Relaxed structures from a DFT study of an O vacancy near the interface of amorphous Al2O3 on amorphous InGa3Zn2O8

They can include metastable forms and reference structures, such as a clean host or a free molecule. Learned potentials proposed many of the starting structures, and made any amorphous part.

A reaction's end (Al52Ga30H2In10O157Zn20), relaxed in r2SCAN:
271
Lattice="11 0 0 0 11 0 0 0 25.3497" pbc="T T T"
O 7.829 9.376 0.23
Ga 8.342 3.905 0.253
O 0.241 9.901 0.274
In 2.491 3.929 0.442
Zn 7.528 0.335 0.716
Zn 3.507 0.711 0.704
O 5.568 7.223 0.695
Ga 9.551 9.091 0.924
Ga 5.517 5.265 0.975
Ga 3.41 7.364 1.002
O 5.732 3.225 1.233
O 3.66 5.495 1.16
O 8.908 5.482 1.169
In 10.949 6.197 1.248
O 1.49 7.736 1.182
O 8.983 2.844 1.645
O 2.928 2.317 1.695
Zn 10.927 2.87 1.706
O 3.252 10.103 1.719
O 0.325 0.98 1.758
Zn 1.397 9.711 1.895
O 8.95 10.559 2.132
O 6.251 0.368 2.196
O 0.766 4.478 2.329
O 9.841 7.803 2.326
Ga 6.019 2.113 2.627
O 5.979 5.546 2.808
Zn 8.266 6.409 2.782
O 3.902 7.832 2.785
O 7.234 8.01 3.119
Ga 10.252 0.382 3.161
Zn 8.688 3.691 3.304
Ga 5.591 7.319 3.363
Ga 3.815 9.86 3.443
Ga 2.803 2.024 3.477
In 7.26 10.026 3.48
O 0.347 9.837 3.599
O 4.625 2.553 3.873
Zn 4.757 4.59 3.909
O 0.925 6.726 3.875
O 7.257 2.47 3.954
Ga 10.681 8.077 3.963
O 2.838 0.347 4.125
Ga 1.243 4.821 4.085
O 9.992 1.866 4.284
O 8.698 5.256 4.328
Zn 2.768 7.142 4.336
O 5.384 9.752 4.389
O 1.728 2.952 4.595
O 3.084 5.215 4.676
O 8.65 10.689 4.923
O 2.915 8.922 5.047
Zn 1.568 10.359 5.125
Ga 8.295 1.531 5.216
O 5.114 7.228 5.181
Ga 5.48 2.46 5.566
O 5.888 4.273 5.624
O 10.014 8.002 5.642
O 0.502 4.702 5.833
Zn 10.701 2.9 5.869
Ga 4.58 8.861 5.988
O 6.634 1.137 6.101
In 7.799 4.992 6.237
Zn 4.784 5.855 6.423
O 8.747 2.865 6.509
In 2.427 3.865 6.538
Zn 10.733 6.333 6.597
O 4.04 2.442 6.739
In 9.122 9.587 6.697
O 0.518 10.3 6.685
O 4.524 10.451 7.001
O 7.088 9.17 7.207
O 0.956 2.445 7.443
Ga 6.303 10.813 7.391
O 9.187 5.74 7.508
O 1.336 7.056 7.457
O 6.302 6.016 7.652
Zn 1.506 0.566 7.775
O 3.621 5.095 7.756
O 4.201 8.053 7.809
Ga 0.843 8.743 7.757
O 8.859 0.258 8.085
Ga 4.446 1.926 8.45
In 8.05 2.219 8.499
O 10.112 8.851 8.484
O 6.132 1.178 8.696
Zn 2.871 6.703 8.717
Ga 3.856 9.792 8.694
In 6.184 7.829 8.778
O 3.156 0.746 8.904
O 2.009 9.572 8.862
Ga 5.454 4.836 8.953
O 7.133 4.004 9.076
Ga 0.38 2.734 9.213
Zn 8.785 5.126 9.274
O 9.665 3.226 9.547
O 5.505 9.717 9.617
O 0.255 0.875 9.719
O 4.509 3.303 9.661
O 1.617 3.957 9.826
Ga 9.602 10.922 9.787
Ga 9.513 7.906 9.937
O 4.864 6.302 9.97
O 7.786 7.326 9.985
Zn 1.915 0.047 10.371
O 10.059 6.226 10.404
Zn 6.326 0.239 10.558
O 8.227 1.002 10.565
O 2.083 6.927 10.607
Ga 3.089 3.348 10.82
O 9.819 9.475 11
In 0.746 5.386 11.208
O 3.025 9.783 11.272
O 2.469 1.743 11.497
In 9.192 2.574 11.686
Zn 7.898 6.293 11.737
Ga 4.48 6.349 11.778
Ga 2.221 8.281 11.883
O 5.341 1.018 12.04
O 3.554 4.666 12.043
O 0.027 3.516 12.079
O 8.237 4.436 12.131
O 6.127 6.871 12.415
Zn 3.708 0.146 12.487
O 10.318 1.022 12.822
Ga 1.09 1.532 12.771
Ga 9.889 9.111 12.858
O 3.531 7.472 12.961
O 8.553 7.822 12.964
O 0.665 8.33 12.995
O 0.682 5.642 13.309
Ga 6.216 1.846 13.391
O 2.011 0.036 13.459
Ga 6.792 8.218 13.533
O 8.059 2.087 13.617
O 6.019 3.659 13.652
O 6.626 10.017 13.749
Zn 4.134 4.095 13.759
Al 7.862 4.071 13.819
Al 0.189 4.052 13.861
O 1.407 2.768 14.035
Al 0.75 7.069 14.284
O 9.733 10.002 14.463
Ga 9.481 0.918 14.594
O 9.566 3.985 14.6
O 7.548 5.59 14.771
Al 3.802 7.504 14.807
O 4.243 5.69 14.988
O 5.555 1.33 15.094
O 5.816 7.589 15.075
O 3.469 9.311 15.072
Al 2.099 10.47 15.1
O 2.15 6.822 15.27
O 10.38 7.261 15.344
Al 6.533 10.817 15.289
O 3.358 3.413 15.509
Al 5.923 5.755 15.588
Al 8.814 6.476 15.736
Al 1.558 2.505 15.806
Al 2.594 5.13 15.836
O 8.101 0.371 15.921
O 10.603 1.89 15.895
O 0.9 4.292 15.854
O 2.382 0.947 16.022
Al 10.02 8.972 15.969
O 0.785 9.63 15.971
O 8.313 8.19 16.111
Al 4.86 2.662 16.152
Al 9.852 3.532 16.386
O 5.886 4.091 16.444
O 5.827 9.789 16.5
Al 6.63 8.172 16.732
Al 4.162 9.365 16.73
O 9.059 5.155 16.933
O 8.164 2.848 17
O 4.14 7.644 16.986
O 6.753 6.314 17.156
Al 7.377 4.412 17.367
Al 8.043 1.176 17.506
O 2.691 5.292 17.587
O 2.998 10.204 17.625
O 4.469 1.905 17.658
Al 1.266 9.617 17.703
O 1.683 2.563 17.755
Al 2.826 1.024 17.902
O 10.342 9.1 17.967
Al 2.973 6.968 18.112
O 10.456 3.476 18.178
O 1.531 7.965 18.225
Al 1.299 4.34 18.309
O 6.676 0.54 18.428
O 9.495 0.838 18.456
Al 0.057 1.806 18.49
O 0.232 5.741 18.54
O 6.793 8.426 18.472
O 1.002 0.192 18.551
Al 9.579 5.07 18.928
Al 7.344 6.791 18.946
Al 10.873 7.436 18.913
O 9.102 6.881 19.043
O 7.594 4.798 19.093
Al 5.278 1.509 19.233
Al 9.638 10.241 19.205
H 8.214 9.7 19.478
Al 6.489 9.93 19.506
O 4.74 9.388 19.593
O 3.514 0.951 19.67
O 3.585 6.784 19.741
O 6.085 2.892 20.147
O 1.954 4.27 20.063
O 0.579 1.893 20.215
O 6.08 6.449 20.173
Al 1.069 0.139 20.444
Al 4.995 7.857 20.517
Al 6.235 4.686 20.553
O 0.307 7.489 20.638
O 2.208 9.761 20.615
O 5.818 0.441 20.697
O 9.883 4.715 20.659
O 10.551 10.228 20.685
Al 3.881 10.495 20.696
Al 3.044 5.499 20.806
O 6.613 8.908 21.144
H 8.387 0.082 21.152
Al 1.367 3.046 21.23
O 4.449 4.577 21.378
Al 6.678 1.821 21.519
Al 0.146 5.844 21.521
Al 1.826 8.17 21.515
O 3.771 8.231 21.839
O 1.923 6.281 21.923
O 7.276 4.889 22.047
Al 7.772 9.863 22.005
O 8.319 2.415 22.053
O 1.031 0.417 22.245
Al 8.969 4.246 22.157
O 2.731 2.454 22.254
O 0.486 4.001 22.398
O 3.954 10.954 22.517
Al 10.688 10.187 22.552
Al 4.186 3.384 22.667
O 9.865 6.066 22.737
O 9.187 9.094 22.756
O 5.681 2.464 22.869
Al 2.501 0.832 23.038
O 0.898 8.839 23.017
O 7.102 0.156 23.112
O 5.081 6.398 23.384
Al 8.5 1.418 23.526
Al 6.644 5.757 23.455
Al 9.31 7.489 23.536
Al 4.256 7.892 23.473
Al 5.377 10.854 23.607
O 9.999 0.516 23.903
O 9.318 3.829 23.975
O 7.63 7.135 24.005
O 5.466 9.129 24.04
Al 0.082 3.99 24.084
O 4.067 3.517 24.427
O 2.936 8.03 24.621
O 2.098 0.555 24.693
Al 5.718 2.635 24.8
Al 1.1 8.402 24.772
O 7.56 1.998 24.938
O 6.664 4.607 24.854
O 5.105 0.909 24.977
O 0.957 5.199 25.001
O 10.316 7.704 24.985
Al 6.63 8.21 25.041
O 0.547 2.619 25.097
Al 0.393 0.765 25.233

A reaction's end (Al52Ga30H2In10O157Zn20), relaxed in r2SCAN:
271
Lattice="11 0 0 0 11 0 0 0 25.3497" pbc="T T T"
Ga 8.355 3.934 0.245
O 7.85 9.376 0.217
O 0.28 9.905 0.285
In 2.511 3.897 0.436
Zn 7.518 0.314 0.702
Zn 3.604 0.658 0.651
O 5.573 7.22 0.661
Ga 9.572 9.095 0.924
Ga 5.532 5.252 0.955
Ga 3.452 7.356 0.982
O 3.678 5.477 1.135
O 5.777 3.193 1.201
O 8.939 5.492 1.165
O 1.522 7.728 1.178
In 10.983 6.197 1.254
O 8.968 2.848 1.625
O 2.994 2.27 1.66
Zn 10.909 2.871 1.696
O 3.288 10.091 1.71
O 0.348 0.991 1.764
Zn 1.435 9.697 1.904
O 8.968 10.558 2.132
O 6.246 0.348 2.183
O 0.791 4.459 2.315
O 9.863 7.806 2.323
Ga 6.028 2.098 2.616
O 5.991 5.529 2.787
Zn 8.295 6.411 2.779
O 3.926 7.814 2.774
O 7.246 8.002 3.096
Ga 10.275 0.377 3.16
Zn 8.679 3.68 3.298
Ga 2.818 2.004 3.444
Ga 5.611 7.3 3.36
Ga 3.843 9.852 3.437
In 7.277 10.018 3.473
O 0.371 9.832 3.599
O 7.268 2.445 3.943
O 4.638 2.544 3.86
Zn 4.769 4.58 3.901
O 0.932 6.712 3.852
Ga 10.699 8.074 3.963
O 2.859 0.334 4.116
Ga 1.261 4.803 4.072
O 9.998 1.86 4.282
O 8.697 5.246 4.321
Zn 2.776 7.133 4.31
O 5.407 9.742 4.389
O 1.754 2.941 4.569
O 3.098 5.213 4.667
O 8.658 10.677 4.928
O 2.937 8.906 5.032
Zn 1.597 10.35 5.13
Ga 8.301 1.517 5.216
O 5.146 7.214 5.178
Ga 5.481 2.447 5.561
O 5.893 4.26 5.616
O 10.025 7.993 5.639
O 0.513 4.692 5.816
Zn 10.691 2.904 5.873
Ga 4.598 8.846 5.982
O 6.638 1.13 6.103
In 7.797 4.986 6.235
Zn 4.784 5.846 6.418
O 8.745 2.856 6.508
In 2.432 3.851 6.527
Zn 10.742 6.321 6.598
O 4.042 2.431 6.734
In 9.123 9.572 6.702
O 0.541 10.287 6.686
O 4.525 10.441 6.993
O 7.086 9.162 7.209
O 0.95 2.45 7.442
Ga 6.302 10.807 7.394
O 9.194 5.72 7.501
O 1.345 7.044 7.455
O 6.301 6.007 7.652
Zn 1.488 0.57 7.779
O 3.623 5.081 7.75
O 4.205 8.042 7.798
Ga 0.853 8.732 7.764
O 8.855 0.249 8.092
Ga 4.436 1.921 8.451
In 8.042 2.215 8.501
O 10.117 8.829 8.472
O 6.123 1.172 8.697
Zn 2.876 6.693 8.718
Ga 3.853 9.784 8.681
In 6.178 7.821 8.78
O 3.144 0.737 8.895
O 2.014 9.543 8.888
Ga 5.447 4.827 8.954
O 7.128 3.999 9.079
Ga 0.374 2.737 9.217
Zn 8.78 5.13 9.276
O 9.658 3.225 9.547
O 5.494 9.713 9.617
O 0.253 0.871 9.71
O 4.499 3.293 9.667
O 1.615 3.952 9.834
Ga 9.589 10.937 9.803
Ga 9.512 7.904 9.932
O 4.856 6.296 9.967
O 7.786 7.313 9.978
Zn 1.916 0.046 10.374
O 10.071 6.229 10.389
Zn 6.298 0.246 10.568
O 8.21 1.014 10.569
O 2.105 6.921 10.625
Ga 3.082 3.338 10.835
O 9.803 9.475 10.995
In 0.748 5.389 11.213
O 3.01 9.795 11.304
O 2.452 1.735 11.512
In 9.171 2.597 11.689
Zn 7.856 6.311 11.742
Ga 4.441 6.361 11.773
Ga 2.202 8.29 11.895
O 3.539 4.667 12.05
O 5.316 1.028 12.053
O 0.006 3.535 12.082
O 8.21 4.461 12.135
O 6.088 6.897 12.412
Zn 3.686 0.148 12.529
O 10.297 1.036 12.813
Ga 1.075 1.522 12.791
Ga 9.864 9.112 12.856
O 3.505 7.479 12.977
O 8.514 7.839 12.968
O 0.64 8.334 12.996
O 0.679 5.651 13.314
Ga 6.194 1.863 13.4
O 1.982 0.031 13.501
Ga 6.75 8.238 13.54
O 8.04 2.108 13.612
O 6.001 3.675 13.664
Zn 4.122 4.122 13.775
Al 7.837 4.095 13.825
O 6.572 10.035 13.762
Al 0.175 4.062 13.863
O 1.389 2.773 14.04
Al 0.73 7.076 14.289
O 9.723 10.015 14.452
Ga 9.456 0.931 14.584
O 9.544 4.015 14.595
O 7.515 5.609 14.793
Al 3.775 7.518 14.819
O 4.221 5.711 15.008
O 5.526 1.359 15.108
O 5.791 7.618 15.093
O 3.421 9.312 15.107
Al 2.051 10.473 15.152
O 2.124 6.837 15.287
O 10.361 7.286 15.345
Al 6.488 10.838 15.303
O 3.333 3.434 15.52
Al 5.894 5.8 15.623
Al 8.798 6.498 15.73
Al 1.54 2.517 15.816
O 0.867 4.304 15.847
Al 2.565 5.145 15.849
O 8.076 0.379 15.893
O 10.579 1.903 15.888
O 2.357 0.958 16.044
Al 9.985 9.002 15.973
O 0.714 9.668 16.046
O 8.302 8.218 16.105
Al 4.834 2.69 16.175
Al 9.846 3.555 16.376
O 5.86 4.129 16.472
O 5.788 9.803 16.518
Al 6.637 8.226 16.761
Al 4.124 9.365 16.764
O 9.041 5.181 16.934
O 8.155 2.86 16.971
O 4.124 7.647 17.028
O 6.734 6.383 17.182
Al 7.372 4.42 17.359
Al 8.049 1.18 17.481
O 2.657 5.302 17.6
O 2.95 10.199 17.649
O 4.425 1.931 17.674
O 1.653 2.581 17.762
Al 1.193 9.637 17.784
Al 2.79 1.027 17.923
Al 2.932 6.977 18.13
O 10.269 9.119 18.124
O 10.427 3.479 18.173
O 1.483 7.965 18.229
Al 1.278 4.34 18.333
O 6.65 0.576 18.364
O 9.483 0.743 18.423
Al 0.012 1.79 18.482
O 6.947 8.536 18.501
O 1.016 0.242 18.579
O 0.216 5.744 18.583
Al 9.564 5.07 18.942
Al 7.339 6.823 18.942
Al 10.833 7.456 18.942
O 7.574 4.808 19.082
O 9.084 6.866 19.084
Al 5.267 1.513 19.226
Al 9.354 10.198 19.384
H 8.21 2.754 19.546
Al 6.524 9.997 19.549
O 4.763 9.398 19.585
O 3.529 0.922 19.684
H 8.721 2.304 19.829
O 3.544 6.805 19.763
O 6.014 2.937 20.145
O 1.954 4.264 20.074
O 6.043 6.462 20.116
O 0.519 1.925 20.227
Al 0.988 0.169 20.452
Al 6.205 4.717 20.534
Al 4.978 7.866 20.543
O 2.097 9.738 20.562
O 5.94 0.483 20.663
O 9.874 4.712 20.671
O 0.257 7.51 20.672
Al 3.772 10.417 20.652
Al 3.024 5.504 20.817
O 10.423 10.378 20.785
Al 1.363 3.043 21.238
O 6.463 8.799 21.262
O 4.44 4.609 21.398
Al 6.699 1.885 21.487
Al 0.127 5.844 21.521
Al 1.787 8.161 21.519
O 3.706 8.28 21.829
Al 7.838 9.697 21.763
O 1.894 6.284 21.924
O 7.268 4.887 22.029
O 8.355 2.396 22.058
O 1.08 0.417 22.246
O 2.748 2.46 22.245
Al 8.973 4.255 22.171
O 0.487 3.999 22.405
O 3.991 10.947 22.436
Al 10.715 10.201 22.607
Al 4.201 3.384 22.657
O 9.856 6.056 22.749
O 9.204 9.077 22.722
O 5.703 2.458 22.849
O 7.261 0.112 22.862
Al 2.557 0.83 23.02
O 0.909 8.849 23.034
O 5.092 6.443 23.332
Al 6.644 5.775 23.435
Al 4.268 7.939 23.447
Al 5.487 10.841 23.445
Al 8.536 1.367 23.504
Al 9.321 7.49 23.542
O 10.047 0.495 23.901
O 9.33 3.83 23.983
O 7.645 7.131 24.006
O 5.496 9.154 24.013
Al 0.095 3.988 24.089
O 4.096 3.487 24.42
O 2.961 8.043 24.616
O 2.151 0.555 24.678
Al 5.751 2.596 24.771
O 6.679 4.612 24.833
Al 1.127 8.403 24.781
O 5.183 0.848 24.872
O 7.579 1.935 24.892
O 0.979 5.191 25.004
O 10.335 7.715 24.985
Al 6.641 8.222 25.017
O 0.571 2.613 25.096
Al 0.451 0.763 25.244

A reaction's end (Al52Ga30H2In10O157Zn20), relaxed in r2SCAN:
271
Lattice="11 0 0 0 11 0 0 0 25.3497" pbc="T T T"
O 7.829 9.378 0.229
Ga 8.343 3.908 0.254
O 0.242 9.902 0.275
In 2.492 3.93 0.443
Zn 7.528 0.336 0.717
Zn 3.508 0.711 0.705
O 5.568 7.224 0.694
Ga 9.552 9.093 0.924
Ga 5.518 5.267 0.976
Ga 3.413 7.366 1.002
O 5.732 3.226 1.234
O 3.661 5.496 1.159
O 8.909 5.484 1.169
O 1.492 7.737 1.182
In 10.95 6.198 1.25
O 8.983 2.846 1.646
O 2.929 2.317 1.695
Zn 10.927 2.871 1.706
O 3.253 10.103 1.719
O 0.325 0.981 1.758
Zn 1.398 9.71 1.895
O 8.95 10.56 2.132
O 6.251 0.369 2.197
O 0.768 4.478 2.329
O 9.841 7.805 2.326
Ga 6.019 2.115 2.628
O 5.979 5.548 2.809
Zn 8.266 6.41 2.782
O 3.902 7.832 2.785
O 7.234 8.011 3.118
Ga 10.252 0.383 3.161
Zn 8.689 3.691 3.305
Ga 5.592 7.32 3.366
Ga 3.815 9.86 3.444
Ga 2.804 2.025 3.478
In 7.26 10.027 3.481
O 0.347 9.838 3.599
O 4.625 2.555 3.873
Zn 4.757 4.592 3.911
O 0.923 6.726 3.873
O 7.258 2.471 3.954
Ga 10.68 8.078 3.963
O 2.839 0.347 4.126
Ga 1.243 4.82 4.085
O 9.992 1.868 4.284
O 8.698 5.258 4.328
Zn 2.766 7.142 4.334
O 5.384 9.75 4.389
O 1.728 2.952 4.595
O 3.083 5.216 4.676
O 8.651 10.69 4.924
O 2.914 8.921 5.047
Zn 1.568 10.36 5.125
Ga 8.295 1.532 5.216
O 5.115 7.228 5.183
Ga 5.48 2.461 5.567
O 5.888 4.274 5.626
O 10.014 8.003 5.643
O 0.502 4.702 5.833
Zn 10.7 2.901 5.871
Ga 4.578 8.86 5.989
O 6.633 1.137 6.1
In 7.798 4.993 6.238
Zn 4.783 5.856 6.425
O 8.746 2.865 6.51
In 2.426 3.865 6.539
Zn 10.732 6.333 6.597
O 4.039 2.442 6.739
In 9.122 9.588 6.698
O 0.519 10.301 6.685
O 4.523 10.45 7.002
O 7.089 9.171 7.208
O 0.955 2.445 7.444
Ga 6.301 10.813 7.389
O 9.187 5.739 7.509
O 1.336 7.056 7.455
O 6.302 6.016 7.654
Zn 1.507 0.566 7.774
O 3.619 5.095 7.757
O 4.2 8.052 7.81
Ga 0.843 8.743 7.756
O 8.863 0.259 8.085
Ga 4.446 1.926 8.451
In 8.05 2.219 8.5
O 10.113 8.849 8.484
O 6.132 1.177 8.695
Zn 2.869 6.703 8.717
Ga 3.856 9.791 8.695
In 6.184 7.829 8.779
O 3.156 0.745 8.904
O 2.008 9.572 8.862
Ga 5.455 4.836 8.954
O 7.134 4.003 9.077
Ga 0.38 2.734 9.214
Zn 8.785 5.125 9.275
O 9.665 3.226 9.548
O 5.505 9.716 9.618
O 0.255 0.875 9.722
O 4.51 3.303 9.661
O 1.617 3.957 9.826
Ga 9.603 10.922 9.788
Ga 9.513 7.906 9.937
O 4.865 6.302 9.972
O 7.786 7.328 9.986
Zn 1.914 0.045 10.371
O 10.056 6.226 10.407
Zn 6.325 0.238 10.557
O 8.227 1.002 10.566
O 2.081 6.926 10.607
Ga 3.09 3.348 10.821
O 9.82 9.475 11
In 0.745 5.385 11.209
O 3.025 9.783 11.271
O 2.47 1.743 11.497
In 9.192 2.573 11.687
Zn 7.901 6.293 11.738
Ga 4.482 6.349 11.779
Ga 2.221 8.28 11.883
O 5.342 1.018 12.04
O 3.555 4.666 12.044
O 0.028 3.513 12.081
O 8.238 4.435 12.132
O 6.129 6.868 12.417
Zn 3.707 0.148 12.486
O 10.318 1.021 12.823
Ga 1.089 1.533 12.77
Ga 9.89 9.111 12.858
O 3.532 7.472 12.961
O 8.554 7.821 12.965
O 0.666 8.331 12.995
O 0.682 5.642 13.309
Ga 6.216 1.845 13.391
O 2.011 0.037 13.459
Ga 6.793 8.217 13.533
O 8.06 2.086 13.618
O 6.02 3.658 13.653
O 6.627 10.016 13.749
Zn 4.135 4.094 13.759
Al 7.863 4.07 13.819
Al 0.192 4.052 13.864
O 1.409 2.766 14.035
Al 0.75 7.069 14.284
O 9.733 10.001 14.464
Ga 9.482 0.917 14.594
O 9.566 3.984 14.601
O 7.549 5.589 14.772
Al 3.802 7.503 14.807
O 4.243 5.689 14.987
O 5.555 1.329 15.094
O 5.817 7.588 15.076
O 3.47 9.311 15.071
Al 2.098 10.47 15.099
O 2.151 6.821 15.27
O 10.382 7.261 15.344
Al 6.533 10.816 15.289
O 3.359 3.412 15.51
Al 5.923 5.754 15.588
Al 8.815 6.476 15.735
Al 1.56 2.504 15.806
O 0.9 4.292 15.85
Al 2.595 5.13 15.835
O 8.101 0.371 15.922
O 10.604 1.889 15.896
O 2.382 0.946 16.022
Al 10.021 8.972 15.969
O 0.785 9.63 15.971
O 8.314 8.189 16.112
Al 4.86 2.661 16.152
Al 9.852 3.531 16.386
O 5.886 4.09 16.444
O 5.828 9.788 16.5
Al 6.63 8.171 16.732
Al 4.162 9.365 16.729
O 9.059 5.155 16.933
O 8.164 2.848 17.001
O 4.14 7.643 16.985
O 6.753 6.313 17.156
Al 7.377 4.411 17.367
Al 8.043 1.175 17.506
O 2.69 5.292 17.587
O 2.999 10.203 17.626
O 4.47 1.904 17.658
Al 1.267 9.616 17.703
O 1.683 2.564 17.755
Al 2.827 1.023 17.902
O 10.344 9.1 17.968
Al 2.973 6.967 18.112
O 10.457 3.476 18.178
O 1.532 7.964 18.225
Al 1.3 4.34 18.311
O 6.676 0.54 18.429
O 9.496 0.838 18.456
Al 0.058 1.806 18.488
O 0.233 5.74 18.541
O 6.792 8.424 18.472
O 1.004 0.192 18.551
Al 9.58 5.07 18.928
Al 7.343 6.79 18.946
Al 10.873 7.436 18.913
O 9.102 6.881 19.043
O 7.594 4.797 19.093
Al 5.278 1.509 19.233
Al 9.638 10.241 19.205
H 8.216 9.696 19.474
Al 6.489 9.929 19.505
O 4.74 9.387 19.593
O 3.514 0.951 19.671
O 3.586 6.783 19.741
O 6.086 2.89 20.149
O 1.956 4.269 20.064
O 0.579 1.893 20.215
O 6.081 6.448 20.174
Al 1.07 0.139 20.444
Al 4.995 7.856 20.517
Al 6.235 4.684 20.554
O 0.307 7.49 20.639
O 2.208 9.761 20.615
O 5.816 0.441 20.697
O 9.884 4.715 20.66
O 10.551 10.23 20.686
Al 3.882 10.496 20.696
Al 3.045 5.499 20.807
H 8.384 0.082 21.146
O 6.613 8.908 21.143
Al 1.367 3.046 21.231
O 4.45 4.576 21.378
Al 6.679 1.818 21.521
Al 0.146 5.844 21.521
Al 1.826 8.171 21.515
O 3.772 8.23 21.839
O 1.923 6.281 21.923
O 7.276 4.889 22.048
Al 7.772 9.864 22.004
O 8.32 2.415 22.053
O 1.032 0.418 22.245
Al 8.969 4.246 22.157
O 2.731 2.454 22.255
O 0.486 4.001 22.399
O 3.954 10.954 22.518
Al 10.689 10.188 22.552
Al 4.186 3.383 22.667
O 9.865 6.067 22.737
O 9.188 9.096 22.755
O 5.681 2.463 22.87
Al 2.501 0.832 23.039
O 0.899 8.84 23.017
O 7.103 0.159 23.109
O 5.081 6.399 23.384
Al 8.502 1.421 23.529
Al 6.644 5.758 23.456
Al 9.31 7.49 23.536
Al 4.258 7.893 23.473
Al 5.378 10.855 23.606
O 10 0.518 23.903
O 9.319 3.829 23.976
O 7.631 7.137 24.005
O 5.468 9.131 24.039
Al 0.083 3.99 24.085
O 4.067 3.517 24.428
O 2.938 8.032 24.621
O 2.099 0.555 24.693
Al 5.718 2.635 24.801
Al 1.1 8.403 24.772
O 7.56 1.999 24.939
O 6.665 4.609 24.856
O 5.106 0.908 24.978
O 0.958 5.2 25.002
O 10.317 7.705 24.985
Al 6.631 8.212 25.042
O 0.548 2.619 25.097
Al 0.394 0.766 25.235
